Ba2PN3 (P-1)

The starting structure is a guess, made by putting other elements into another crystal's structure, and relaxing or resizing it with learned potentials.

Method
The DFT code relaxed the cell in HSE06, with the DFT code's soft PAW datasets, plane waves to 420 eV, Gaussian smearing of 0.02 eV. That geometry also served for r2SCAN+D3(BJ)-ATM+SOC and the hybrid HISS+SOC. A copy was also relaxed with r2SCAN.

Computing times, on virtual CPUs of a shared AMD EPYC server
Method | k-points | One run
HSE06 | 6×5×4 | 56 s on 4 CPUs
r2SCAN | 6×5×4 | 85 s on 1 CPU
r2SCAN+D3(BJ)-ATM+SOC | 6×5×4 | 97 s on 2 CPUs
HISS+SOC | 4×3×3 | 2.5 min on 4 CPUs
One run is the wall time to compute the 12-atom cell from scratch, at fixed geometry with those k-points, plus any analysis of its bands, orbitals and charges, which differs between methods. Semilocal runs correct the energies, forces and stresses of HISS+SOC for a coarse k-mesh, and a single run's time leaves them out.

The formation energy's elemental references include orthorhombic P. HISS is a doubly range-separated hybrid on PBE, with exact exchange only at middle range.

Structure
data_Ba2PN3
_symmetry_space_group_name_H-M 'P-1'
_symmetry_Int_Tables_number 2
_cell_length_a 5.934
_cell_length_b 6.197
_cell_length_c 6.944
_cell_angle_alpha 72.7
_cell_angle_beta 66.43
_cell_angle_gamma 62.36
loop_
_atom_site_label
_atom_site_fract_x
_atom_site_fract_y
_atom_site_fract_z
N1 0.1798 0.3363 0.7264
N2 0.6817 0.04 0.5022
N3 0.6083 0.1506 0.1128
P1 0.374 0.0554 0.6793
Ba1 0.0769 0.1906 0.1588
Ba2 0.3301 0.5572 0.3032

Properties
Property | HSE06 | r2SCAN | r2SCAN+D3(BJ)-ATM+SOC | HISS+SOC
Band gap (eV) | 2.93 | 2.23 | 2.25 | 3.42
Formation energy (eV/atom) | −0.965 | −1.113 | n/a | n/a
Volume per atom (Å³) | 17.11 | 17.23 | n/a | n/a
Harmonic-mean electron mass (m_e) | n/a | 0.669 | 0.667 | 0.676
Harmonic-mean hole mass (m_e) | n/a | n/a | n/a | 1.56

In HSE06 the gap is indirect.

Stability
At 0 K, PBEsol in a DFT program finds no imaginary vibration at the zone centre.